Relaxed structures from a DFT study of an O vacancy near the interface of amorphous HfO2 on amorphous InGaZn4O7

They can include metastable forms and reference structures, such as a clean host or a free molecule. Learned potentials proposed many of the starting structures, and made any amorphous part.

A periodic cell (Ga11Hf40In11O156Zn44), relaxed in r2SCAN:
262
Lattice="11 0 0 0 11 0 0 0 26.5684" pbc="T T T"
O 4.354 8.614 0.026
O 2.954 6.414 0.548
O 10.908 7.136 0.541
In 1.469 2.559 0.917
O 9.678 9.527 0.89
O 6.682 9.027 0.977
O 1.895 10.002 1.149
Zn 0.105 10.818 1.131
Zn 7.302 7.186 1.156
O 6.159 5.615 1.281
O 1.185 4.531 1.418
Zn 2.876 8.366 1.396
O 5.13 0.034 1.542
Zn 5.86 1.846 1.464
In 7.945 10.538 1.637
O 10.826 1.597 2.027
Zn 4.385 5.983 1.953
Zn 3.279 0.049 2.155
Zn 10.13 7.911 2.212
O 7.744 1.481 2.313
O 2.599 1.839 2.501
O 5.298 3.341 2.508
O 8.86 4.148 2.643
Zn 5.486 9.153 2.641
Zn 6.879 4.395 2.69
Ga 9.255 2.386 2.798
O 8.379 7.274 2.789
O 4.166 7.793 2.8
Zn 1.4 5.184 3.193
O 3.389 5.416 3.557
O 0.062 6.531 3.617
O 7.022 9.973 3.615
Zn 0.937 1.835 3.766
In 3.703 3.231 3.779
O 10.25 9.187 3.893
O 3.979 10.518 3.978
In 9.011 5.709 4.128
Zn 5.763 0.274 4.403
O 1.654 3.548 4.384
O 9.918 1.871 4.515
O 2.163 8.348 4.526
Zn 8.194 8.719 4.53
O 7.059 4.865 4.604
Ga 3.555 7 4.609
Zn 10.119 10.938 4.743
Ga 0.38 7.957 4.761
O 5.007 2.06 5.027
O 1.262 0.278 5.095
Ga 2.731 10.001 5.183
Zn 6.384 3.34 5.498
O 5.065 7.378 5.592
O 8.276 7.174 5.676
Zn 1.04 4.665 5.905
O 10.052 4.938 5.85
Zn 9.557 3.048 6.133
Zn 6.513 6.127 6.088
O 8.871 10.328 6.107
O 2.409 6.064 6.204
O 5.981 10.84 6.392
O 0.106 7.903 6.572
Ga 1.181 1.301 6.675
O 7.764 2.368 6.745
Zn 5.375 8.956 6.662
Zn 4.656 1.315 6.793
O 0.465 2.961 6.914
O 5.37 4.47 6.891
O 3.28 9.421 6.889
Ga 7.678 0.454 6.952
In 9.495 6.519 7.328
O 2.847 1.051 7.431
Zn 3.69 5.203 7.45
Zn 10.198 9.52 7.368
Zn 1.988 7.617 7.534
O 0.094 0.245 7.731
O 7.701 5.413 7.929
O 6.375 8.265 8.237
In 6.619 3.551 8.411
Ga 2.671 10.386 8.502
O 5.198 1.963 8.569
Zn 0.649 3.833 8.712
O 9.412 8.334 8.749
O 7.691 0.213 8.779
O 10.758 5.56 8.765
O 3.472 6.813 8.788
O 2.623 4.046 8.878
O 1.471 9.012 8.882
Zn 3.302 2.259 9.285
Zn 4.649 8.269 9.264
Ga 0.257 0.858 9.473
In 6.784 6.346 9.523
Zn 5.741 0.431 9.596
O 4.203 10.14 9.64
O 10.695 2.54 9.809
In 7.705 9.271 9.763
O 2.062 0.686 9.885
O 5.355 4.834 10.054
In 10.925 8.845 10.303
O 7.37 3.046 10.44
In 3.287 5.441 10.398
Zn 8.197 1.265 10.525
Ga 10.318 5.844 10.504
O 10.161 10.805 10.452
O 6.085 7.92 10.704
O 8.445 6.058 10.887
O 6.83 10.894 11.141
O 4.045 1.973 11.194
O 0.507 7.076 11.206
Zn 5.566 3.272 11.338
O 8.905 8.821 11.5
Zn 8.429 4.194 11.634
In 3.401 10.872 11.604
Zn 10.707 2.534 11.752
O 10.431 4.478 11.758
O 2.254 4.555 12.049
O 3.726 6.762 12.111
O 1.711 9.708 12.12
Zn 2.068 7.828 12.321
Ga 5.234 7.786 12.308
Zn 9.419 10.552 12.277
O 9.065 1.514 12.376
Zn 2.633 2.66 12.353
Zn 8.334 7.316 12.526
O 4.734 9.477 12.737
O 0.99 1.734 12.936
Zn 6.378 10.705 13.016
Zn 0.59 5.342 13.113
O 5.139 3.917 13.157
O 6.492 7.043 13.419
Zn 3.505 5.072 13.52
O 8.238 4.083 13.566
O 3.808 0.574 13.7
Zn 6.505 5.028 13.836
Zn 1.114 10.636 13.787
O 6.616 1.549 13.863
O 9.489 6.633 13.931
O 1.435 6.953 13.927
O 10.231 9.857 13.896
Ga 8.346 2.261 13.997
O 7.281 9.555 14.324
O 2.889 3.025 14.371
Zn 10.81 8.005 14.371
Hf 4.785 2.125 14.598
Zn 3.884 9.784 14.566
O 10.905 4.253 14.712
Hf 0.949 2.49 14.903
O 9.645 1.615 15.217
O 2.032 9.288 15.164
Hf 9.284 5.261 15.392
O 3.238 5.593 15.353
Hf 8.87 10.247 15.42
O 1.199 0.644 15.532
O 7.25 5.845 15.454
Hf 6.609 7.843 15.482
O 4.465 8.117 15.538
Hf 2.34 7.314 15.895
O 5.183 3.781 15.967
O 8.155 3.646 16.088
O 8.51 8.307 16.169
O 4.867 1.052 16.274
O 0.315 7.167 16.259
O 7.716 0.57 16.453
O 10.463 9.728 16.546
O 1.726 3.146 16.69
Hf 3.341 4.349 16.948
O 6.157 9.363 16.963
Hf 1.409 10.277 17.018
Hf 6.55 4.7 17.141
Hf 8.798 2.15 17.331
O 5.903 6.703 17.274
O 9.072 5.989 17.498
O 2.758 8.727 17.543
Hf 6.031 0.312 17.638
Hf 10.03 7.96 17.601
O 2.631 6.088 17.802
Hf 4.759 8.283 17.911
O 10.29 3.525 17.985
O 2.099 0.744 18.134
O 10.339 0.982 18.168
O 4.877 4.409 18.388
Hf 0.997 2.319 18.499
O 7.494 3.375 18.475
O 0.264 9.411 18.754
O 7.763 0.812 18.895
O 8.665 8.944 18.908
O 4.831 10.114 18.851
O 2.481 3.756 18.984
O 5.251 1.685 19.211
O 0.166 6.778 19.18
Hf 9.685 5.045 19.253
Hf 9.501 10.786 19.622
Hf 1.882 5.696 19.75
O 5.74 7.733 19.777
Hf 4.278 3.335 20.016
O 0.287 4.462 20.326
Hf 7.685 8.059 20.425
Hf 1.168 8.868 20.41
Hf 4.429 0.134 20.49
O 0.807 1.916 20.484
Hf 7.338 2.245 20.483
O 2.767 7.521 20.464
O 8.816 3.82 20.602
O 2.484 10.357 20.594
O 8.898 6.534 20.764
O 9.164 1.359 20.895
O 5.939 3.695 21.058
O 3.364 4.942 21.095
O 10.976 10.458 21.095
O 3.427 1.763 21.211
O 6.271 0.601 21.314
O 8.437 9.744 21.314
Hf 10.376 2.911 21.578
Hf 4.656 7.575 21.583
Hf 1.681 0.739 21.928
O 4.703 9.637 21.865
O 10.967 8.138 22.035
O 6.694 8.211 22.221
O 1.217 6.009 22.277
O 5.623 6.053 22.443
O 7.509 2.58 22.71
Hf 9.926 6.292 22.663
O 1.42 3.17 22.828
Hf 6.519 10.26 22.793
Hf 9.938 10.041 22.884
O 10.847 1.159 22.968
Hf 6.372 4.257 23.022
O 10.131 4.3 23.038
Hf 2.644 4.662 22.974
O 1.674 9.781 23.088
O 3.545 7.485 23.301
O 8.057 5.644 23.39
Hf 1.52 7.74 23.464
O 4.443 3.609 23.585
O 8.272 10.949 23.628
O 8.951 8.163 23.652
O 2.323 1.05 23.893
Hf 7.035 7.257 24.124
O 5.69 0.7 24.161
O 10.915 6.784 24.522
O 6.069 9.042 24.534
Hf 0.511 2.373 24.6
Hf 7.648 1.619 24.678
O 2.383 5.74 24.696
Zn 9.145 4.172 24.8
O 10.746 9.751 24.775
Hf 4.031 1.994 24.86
O 9.506 2.146 25.017
O 7.216 3.712 24.993
O 5.58 6.112 25.112
Hf 1.878 10.419 25.172
O 2.058 8.369 25.325
Hf 3.872 7.142 25.399
O 2.371 2.988 25.617
O 10.976 4.145 25.611
Hf 9.841 8.184 25.699
O 3.691 0.119 25.782
O 8.104 7.221 25.904
O 0.785 0.92 26.093
Hf 5.531 10.233 26.154
O 7.256 0.436 26.313
O 5.183 2.64 26.318
Zn 5.956 4.462 26.304
Hf 1.063 5.684 26.342

A periodic cell (Ga11Hf40In11O156Zn44, charge +2), relaxed in r2SCAN:
262
Lattice="11 0 0 0 11 0 0 0 26.5684" pbc="T T T"
O 4.36 8.621 0.075
O 2.955 6.439 0.566
O 10.923 7.15 0.554
In 1.464 2.561 0.9
O 9.679 9.535 0.905
O 6.7 9.025 0.966
Zn 7.309 7.179 1.136
Zn 0.112 10.82 1.105
O 6.161 5.607 1.303
O 1.876 10 1.262
Zn 5.873 1.838 1.442
O 1.208 4.529 1.433
Zn 2.849 8.364 1.386
O 5.133 0.025 1.569
In 7.942 10.547 1.617
Zn 4.384 6.008 1.94
O 10.834 1.595 2.042
Zn 3.279 0.053 2.163
Zn 10.135 7.921 2.202
O 7.757 1.469 2.344
O 2.6 1.853 2.497
O 5.348 3.3 2.564
Zn 5.488 9.157 2.587
O 8.875 4.139 2.666
Zn 6.898 4.399 2.689
Ga 9.268 2.377 2.801
O 8.389 7.267 2.794
O 4.17 7.805 2.825
Zn 1.419 5.181 3.199
O 3.405 5.421 3.572
O 0.073 6.514 3.645
O 7.018 9.962 3.614
Zn 0.95 1.833 3.758
In 3.707 3.228 3.754
O 10.244 9.176 3.916
O 3.959 10.54 4.007
In 9.023 5.703 4.129
Zn 5.752 0.255 4.389
O 1.68 3.537 4.411
O 9.927 1.864 4.528
Zn 8.182 8.682 4.478
O 7.074 4.856 4.621
Ga 3.585 7.032 4.577
O 2.163 8.34 4.571
Zn 10.108 10.931 4.741
Ga 0.377 7.947 4.775
O 4.988 2.051 5.038
O 1.254 0.279 5.105
Ga 2.72 10.006 5.197
Zn 6.355 3.334 5.466
O 5.05 7.364 5.637
O 8.274 7.173 5.676
Zn 1.026 4.654 5.916
O 10.038 4.926 5.862
Zn 9.539 3.039 6.13
Zn 6.514 6.12 6.084
O 8.873 10.361 6.126
O 2.37 6.046 6.248
O 5.978 10.837 6.389
O 0.084 7.902 6.582
Ga 1.165 1.295 6.682
O 7.74 2.374 6.748
Zn 5.371 8.96 6.674
Zn 4.635 1.291 6.785
O 0.445 2.948 6.92
O 5.346 4.455 6.877
O 3.285 9.439 6.902
Ga 7.662 0.46 6.964
In 9.481 6.517 7.326
O 2.831 1.06 7.437
Zn 3.684 5.21 7.449
Zn 10.173 9.518 7.373
Zn 1.973 7.601 7.542
O 0.109 0.22 7.743
O 7.663 5.42 7.92
O 6.363 8.274 8.253
In 6.573 3.56 8.401
Ga 2.655 10.384 8.51
O 5.187 1.952 8.552
Zn 0.643 3.824 8.72
O 9.388 8.32 8.745
O 7.675 0.209 8.785
O 10.732 5.543 8.752
O 3.484 6.808 8.796
O 2.616 4.042 8.88
O 1.474 8.992 8.884
Zn 3.292 2.253 9.287
Zn 4.635 8.275 9.29
Ga 0.25 0.843 9.485
In 6.777 6.356 9.522
Zn 5.721 0.445 9.616
O 4.192 10.142 9.643
O 10.694 2.525 9.804
In 7.697 9.274 9.781
O 2.055 0.677 9.89
O 5.354 4.829 10.017
In 10.92 8.829 10.301
O 7.347 3.034 10.381
In 3.282 5.438 10.401
O 10.146 10.771 10.428
Zn 8.176 1.258 10.526
Ga 10.307 5.838 10.494
O 6.081 7.907 10.712
O 8.435 6.051 10.859
O 6.81 10.875 11.137
O 4.056 1.963 11.176
O 0.511 7.063 11.177
Zn 5.575 3.284 11.349
O 8.895 8.796 11.496
Zn 8.408 4.183 11.596
In 3.391 10.87 11.62
O 10.421 4.471 11.734
Zn 10.708 2.536 11.755
O 2.252 4.551 12.024
O 3.714 6.771 12.077
O 1.697 9.703 12.107
O 9.064 1.495 12.329
Zn 2.062 7.829 12.329
Ga 5.231 7.772 12.323
Zn 9.41 10.536 12.266
Zn 2.645 2.661 12.35
Zn 8.325 7.291 12.541
O 4.722 9.465 12.729
O 0.999 1.739 12.923
Zn 6.362 10.696 13.028
O 5.132 3.938 13.132
Zn 0.513 5.362 13.127
O 6.483 7.029 13.429
O 8.172 4.03 13.478
Zn 3.485 5.061 13.519
O 3.807 0.562 13.697
O 6.61 1.536 13.835
Zn 1.106 10.645 13.787
Zn 6.524 4.993 13.902
O 9.542 6.612 13.887
O 1.422 6.951 13.919
O 10.227 9.872 13.877
Ga 8.351 2.256 13.96
O 7.301 9.555 14.31
O 2.899 3.03 14.353
Zn 10.804 8.033 14.359
Hf 4.797 2.131 14.593
Zn 3.859 9.767 14.57
O 10.893 4.257 14.718
Hf 0.954 2.506 14.9
O 9.644 1.613 15.177
O 1.992 9.26 15.156
O 3.232 5.604 15.343
Hf 8.876 10.246 15.419
O 1.209 0.653 15.519
Hf 9.405 5.4 15.515
O 7.343 5.879 15.455
Hf 6.617 7.844 15.487
O 4.442 8.126 15.55
O 5.239 3.824 15.917
Hf 2.283 7.286 15.9
O 8.265 3.733 16.1
O 0.192 6.991 16.222
O 8.526 8.299 16.158
O 4.885 1.09 16.275
O 7.732 0.583 16.442
O 10.504 9.672 16.497
O 1.748 3.158 16.677
Hf 3.368 4.36 16.944
O 6.164 9.366 16.951
Hf 1.417 10.3 17.022
Hf 6.597 4.721 17.13
O 5.893 6.704 17.24
Hf 8.822 2.177 17.304
O 2.714 8.714 17.535
Hf 6.046 0.319 17.634
O 9.024 6.046 17.61
Hf 10.039 7.982 17.632
O 2.628 6.088 17.786
Hf 4.743 8.287 17.886
O 10.309 3.558 18.001
O 2.12 0.764 18.13
O 10.352 0.998 18.13
O 4.902 4.393 18.365
Hf 1.012 2.336 18.493
O 7.503 3.359 18.456
O 0.246 9.465 18.744
O 4.812 10.119 18.816
O 7.772 0.798 18.89
O 8.664 8.948 18.891
O 2.494 3.771 18.982
O 5.27 1.681 19.212
O 0.222 6.864 19.216
Hf 9.678 5.047 19.299
Hf 9.514 10.797 19.61
Hf 1.901 5.706 19.758
O 5.747 7.736 19.765
Hf 4.291 3.332 20.009
O 0.294 4.499 20.351
Hf 7.696 8.062 20.42
Hf 1.153 8.845 20.387
Hf 4.421 0.122 20.47
O 0.807 1.928 20.474
Hf 7.337 2.224 20.474
O 2.782 7.524 20.464
O 8.809 3.817 20.615
O 2.48 10.344 20.578
O 8.916 6.542 20.791
O 9.171 1.362 20.886
O 5.949 3.688 21.057
O 3.389 4.957 21.099
O 10.987 10.455 21.093
O 3.429 1.756 21.187
O 6.266 0.588 21.313
O 8.465 9.74 21.294
Hf 10.382 2.907 21.583
Hf 4.668 7.567 21.574
Hf 1.685 0.735 21.906
O 4.693 9.626 21.853
O 10.981 8.142 22.047
O 6.705 8.226 22.217
O 1.227 6.016 22.3
O 5.666 6.064 22.473
O 7.513 2.555 22.714
Hf 9.95 6.283 22.677
O 1.441 3.19 22.825
Hf 6.485 10.263 22.803
Hf 9.934 10.032 22.869
O 10.853 1.17 22.961
Hf 6.385 4.24 23.02
Hf 2.666 4.679 22.983
O 10.153 4.279 23.061
O 1.686 9.794 23.086
O 3.555 7.471 23.296
O 8.083 5.618 23.428
Hf 1.536 7.75 23.467
O 4.458 3.609 23.593
O 8.961 8.145 23.649
O 8.258 10.919 23.632
O 2.337 1.068 23.876
Hf 7.035 7.244 24.103
O 5.677 0.687 24.188
O 10.938 6.788 24.541
O 6.022 9.015 24.542
Hf 0.51 2.405 24.583
Hf 7.667 1.611 24.665
O 2.404 5.753 24.72
Zn 9.13 4.18 24.812
O 10.747 9.753 24.772
Hf 4.025 2.003 24.87
O 9.511 2.148 25.021
O 7.195 3.686 25
O 5.586 6.123 25.14
Hf 1.867 10.443 25.123
O 2.089 8.405 25.323
Hf 3.889 7.17 25.4
O 2.359 3.005 25.607
O 10.964 4.153 25.64
Hf 9.846 8.181 25.692
O 3.671 0.126 25.805
O 8.111 7.219 25.9
O 0.789 0.933 26.092
Hf 5.515 10.237 26.142
O 7.228 0.465 26.333
Zn 5.937 4.47 26.293
Hf 1.07 5.687 26.344
O 5.133 2.666 26.359

A periodic cell (Ga11Hf40In11O156Zn44, charge +1, net moment 1 μB), relaxed in r2SCAN:
262
Lattice="11 0 0 0 11 0 0 0 26.5684" pbc="T T T"
O 4.36 8.655 0.04
O 2.997 6.474 0.533
O 10.97 7.182 0.559
In 1.48 2.589 0.889
O 6.724 9.009 0.929
O 9.688 9.544 0.907
Zn 7.337 7.17 1.145
O 1.889 10.037 1.134
Zn 0.099 10.86 1.073
O 6.164 5.621 1.295
Zn 5.907 1.84 1.429
O 1.298 4.562 1.439
Zn 2.866 8.396 1.363
O 5.17 0.023 1.552
In 7.946 10.54 1.622
Zn 4.386 6.018 1.93
O 10.844 1.622 2.021
Zn 3.3 0.069 2.112
Zn 10.153 7.933 2.206
O 7.766 1.473 2.332
O 2.609 1.854 2.478
O 5.325 3.314 2.497
O 8.871 4.149 2.645
Zn 5.505 9.15 2.564
Zn 6.886 4.394 2.684
Ga 9.273 2.389 2.792
O 8.405 7.277 2.793
O 4.164 7.823 2.799
Zn 1.433 5.192 3.222
O 3.425 5.428 3.565
O 0.076 6.518 3.638
O 7.02 9.956 3.6
Zn 0.96 1.837 3.747
In 3.72 3.231 3.745
O 10.256 9.181 3.911
O 3.952 10.555 3.971
In 9.024 5.704 4.125
Zn 5.75 0.255 4.375
O 1.688 3.539 4.402
O 9.933 1.872 4.513
O 2.166 8.348 4.543
Zn 8.193 8.693 4.493
O 7.069 4.86 4.604
Ga 3.585 7.036 4.572
Zn 10.117 10.938 4.737
Ga 0.384 7.949 4.773
O 5.006 2.061 5.02
O 1.256 0.286 5.097
Ga 2.726 10.013 5.175
Zn 6.376 3.339 5.484
O 5.064 7.378 5.607
O 8.277 7.17 5.676
Zn 1.038 4.654 5.915
O 10.048 4.929 5.855
Zn 9.551 3.041 6.126
Zn 6.516 6.125 6.077
O 8.874 10.349 6.112
O 2.385 6.055 6.228
O 5.979 10.844 6.376
O 0.095 7.901 6.581
Ga 1.173 1.299 6.677
O 7.756 2.371 6.746
Zn 5.377 8.965 6.658
Zn 4.647 1.31 6.777
O 0.453 2.953 6.923
O 5.37 4.469 6.885
O 3.281 9.437 6.883
Ga 7.669 0.457 6.954
In 9.491 6.514 7.327
O 2.841 1.062 7.432
Zn 3.692 5.209 7.436
Zn 10.182 9.519 7.365
Zn 1.979 7.603 7.538
O 0.103 0.231 7.739
O 7.694 5.408 7.933
O 6.373 8.27 8.231
In 6.607 3.552 8.409
Ga 2.661 10.383 8.495
O 5.197 1.96 8.556
Zn 0.646 3.828 8.721
O 9.401 8.333 8.749
O 7.679 0.211 8.779
O 10.741 5.547 8.767
O 3.483 6.805 8.787
O 2.621 4.041 8.873
O 1.475 8.998 8.884
Zn 3.293 2.25 9.275
Zn 4.645 8.273 9.256
Ga 0.248 0.853 9.48
In 6.782 6.347 9.52
Zn 5.732 0.435 9.599
O 4.197 10.141 9.628
O 10.699 2.535 9.824
In 7.699 9.275 9.765
O 2.052 0.672 9.882
O 5.362 4.821 10.038
In 10.92 8.847 10.303
O 7.368 3.029 10.433
In 3.291 5.428 10.391
Ga 10.309 5.835 10.508
O 10.143 10.807 10.459
Zn 8.197 1.248 10.55
O 6.082 7.917 10.692
O 8.436 6.044 10.882
O 6.819 10.89 11.141
O 4.035 1.956 11.176
O 0.497 7.072 11.191
Zn 5.559 3.248 11.325
O 8.901 8.82 11.496
Zn 8.424 4.179 11.632
In 3.38 10.861 11.597
Zn 10.698 2.52 11.77
O 10.423 4.467 11.761
O 2.251 4.53 12.027
O 3.713 6.755 12.083
O 1.687 9.698 12.113
Zn 2.053 7.818 12.316
Ga 5.216 7.783 12.292
Zn 9.421 10.539 12.303
O 9.058 1.501 12.41
Zn 2.63 2.635 12.365
Zn 8.322 7.318 12.517
O 4.716 9.476 12.701
O 0.981 1.708 12.949
Zn 6.361 10.707 13.022
O 5.113 3.895 13.13
Zn 0.589 5.317 13.118
O 6.482 7.027 13.379
Zn 3.475 5.049 13.517
O 8.223 4.071 13.564
O 3.809 0.568 13.695
Zn 6.463 5.015 13.8
Zn 1.101 10.614 13.805
O 6.607 1.544 13.874
O 9.476 6.617 13.912
O 1.438 6.925 13.912
O 10.219 9.83 13.925
Ga 8.336 2.249 14.044
O 7.262 9.527 14.306
O 2.873 3.011 14.365
Zn 10.811 7.97 14.385
Zn 3.872 9.778 14.548
Hf 4.775 2.129 14.612
O 10.9 4.243 14.72
Hf 0.925 2.458 14.919
O 2.016 9.277 15.152
O 9.686 1.665 15.256
Hf 9.22 5.209 15.323
O 3.227 5.57 15.347
O 7.188 5.815 15.413
Hf 6.57 7.825 15.449
O 4.455 8.088 15.445
Hf 8.851 10.165 15.45
O 1.185 0.618 15.567
Hf 2.36 7.307 15.887
O 5.166 3.781 15.963
O 8.101 3.579 16.077
O 0.334 7.214 16.25
O 8.481 8.257 16.161
O 4.868 1.06 16.287
O 7.739 0.549 16.439
O 10.428 9.695 16.614
O 1.74 3.101 16.702
O 6.122 9.366 16.926
Hf 3.318 4.356 16.953
Hf 1.388 10.215 17.031
Hf 6.544 4.722 17.133
Hf 8.832 2.123 17.337
O 5.888 6.708 17.26
O 8.994 5.913 17.405
O 2.806 8.722 17.506
Hf 6.038 0.311 17.629
Hf 10.014 7.872 17.617
O 2.618 6.093 17.801
Hf 4.771 8.289 17.939
O 10.334 3.458 18.091
O 2.13 0.655 18.156
O 10.368 0.924 18.177
O 4.859 4.393 18.372
Hf 1.038 2.233 18.486
O 7.652 3.573 18.536
O 7.772 0.899 18.847
O 0.297 9.28 18.822
O 8.637 8.948 18.889
O 4.875 10.126 18.878
O 2.385 3.788 19.028
O 0.057 6.557 19.004
O 5.302 1.718 19.231
Hf 9.489 4.936 19.199
Hf 9.48 10.749 19.63
Hf 1.793 5.713 19.743
O 5.717 7.724 19.776
Hf 4.256 3.378 20.03
O 2.693 7.523 20.444
Hf 7.667 8.054 20.421
Hf 4.469 0.161 20.513
O 0.792 2.016 20.495
Hf 7.294 2.249 20.513
Hf 1.196 8.965 20.541
O 0.021 4.677 20.637
O 8.842 6.496 20.629
O 2.511 10.439 20.628
O 8.727 3.828 20.778
O 9.119 1.339 20.879
O 5.917 3.714 21.062
O 3.357 4.97 21.084
O 10.937 10.518 21.099
O 3.445 1.805 21.19
O 6.295 0.598 21.348
O 8.428 9.737 21.324
Hf 10.302 2.837 21.61
Hf 4.646 7.579 21.598
Hf 1.699 0.82 21.939
O 4.736 9.642 21.864
O 10.877 8.045 22.004
O 6.701 8.181 22.218
O 1.272 5.989 22.321
Hf 10.105 5.97 22.329
O 5.589 6.046 22.438
O 7.474 2.574 22.735
Hf 6.576 10.229 22.819
O 1.565 3.161 22.866
Hf 9.938 10.074 22.943
O 10.867 1.206 22.996
Hf 6.436 4.306 23.005
Hf 2.76 4.676 23.005
O 1.541 9.753 22.983
O 10.223 4.103 23.205
O 8.183 5.728 23.25
O 3.496 7.499 23.27
Hf 1.437 7.721 23.485
O 8.295 0.085 23.587
O 4.523 3.621 23.602
O 2.428 0.975 23.852
O 8.811 8.498 23.855
Hf 7.139 7.263 24.138
O 5.698 0.651 24.197
O 10.85 6.795 24.477
O 6.015 8.994 24.525
Hf 0.486 2.487 24.591
Hf 7.652 1.68 24.7
O 2.406 5.771 24.716
O 10.802 9.795 24.824
Hf 4.062 1.994 24.856
Zn 9.175 4.277 24.933
O 7.276 3.827 24.972
O 9.497 2.189 25.091
O 5.61 6.151 25.104
Hf 1.883 10.456 25.164
O 2.087 8.415 25.295
Hf 3.913 7.212 25.351
O 2.402 2.996 25.586
O 10.994 4.177 25.73
Hf 9.846 8.204 25.691
O 3.694 0.169 25.847
O 8.182 7.085 25.921
O 0.8 0.98 26.065
Hf 5.542 10.253 26.115
O 7.268 0.447 26.32
O 5.287 2.647 26.272
Zn 5.97 4.511 26.278
Hf 1.114 5.732 26.374
